Relaxed surfaces of Sc5SbTe5 (C2/m)

Miller indices refer to the conventional cell with roughly a = 13.1 Å, b = 5.9 Å, c = 8.3 Å, beta = 108.4°. A slab's termination, or an adsorbate's site, needn't be the most stable one. Unless it was free, the lattice is the bulk crystal's, which may come from another functional.

A (010) slab (4 Sb, 20 Sc and 20 Te atoms), relaxed in r2SCAN+rVV10:
44
Lattice="8.2229 0 0 4.0925 12.3511 0 0 0 23.6788" pbc="T T F"
Te 6.158 6.176 7.068
Te 2.017 2.114 7.299
Te 6.198 2.115 7.293
Sb 2.046 6.176 7.287
Te 6.118 10.236 7.293
Te 10.299 10.238 7.299
Sc 0 0 7.698
Sc 4.084 4.15 7.682
Sc 8.227 4.179 7.694
Sc 4.088 8.172 7.694
Sc 8.231 8.201 7.682
Sc 2.059 2.017 10.248
Sc 10.256 10.334 10.248
Te 4.111 0 10.265
Sc 6.157 2.003 10.253
Sc 2.046 6.176 10.314
Sc 6.158 10.348 10.253
Sb 0 0 10.47
Te 4.15 4.145 10.461
Te 8.18 4.134 10.485
Te 4.135 8.217 10.485
Te 8.165 8.206 10.461
Te 2.089 2.041 13.194
Te 6.119 2.03 13.218
Sb 2.046 6.176 13.209
Te 6.196 10.321 13.218
Te 10.226 10.31 13.194
Sc 0 0 13.365
Sc 4.112 4.172 13.426
Sc 8.21 4.158 13.431
Te 6.158 6.176 13.413
Sc 4.105 8.193 13.431
Sc 8.203 8.179 13.426
Sc 2.042 1.997 15.985
Sc 6.185 2.026 15.997
Sc 2.046 6.176 15.981
Sc 6.131 10.325 15.997
Sc 10.273 10.355 15.985
Sb 0 0 16.392
Te 4.071 4.06 16.386
Te 8.253 4.062 16.38
Te 4.063 8.289 16.38
Te 8.244 8.291 16.386
Te 4.111 0 16.61

A (20-1) slab (2 Sb, 10 Sc and 10 Te atoms), relaxed in r2SCAN+rVV10 with the first 11 atoms held:
22
Lattice="5.8525 0 0 2.9263 8.7343 0 0 0 23.6854" pbc="T T F"
Sc 5.853 5.859 10.344
Sc 0 0 10.382
Sb 2.926 0 10.382
Sc 2.926 2.876 10.421
Te 5.853 2.922 10.415
Te 2.926 5.812 10.35
Sc 2.926 0.028 13.264
Te 5.853 0.012 13.305
Te 2.926 2.907 13.289
Sc 2.926 5.787 13.315
Te 5.853 5.803 13.274
Te 5.853 0.111 7.367
Te 2.926 2.837 7.392
Te 5.853 5.823 7.418
Sc 5.853 3.025 7.623
Sc 5.853 8.658 7.636
Sc 2.926 2.971 16.035
Sc 5.853 5.764 16.059
Sc 2.926 8.684 16.061
Sb 2.926 5.824 16.373
Te 5.853 8.73 16.365
Te 5.853 2.868 16.656
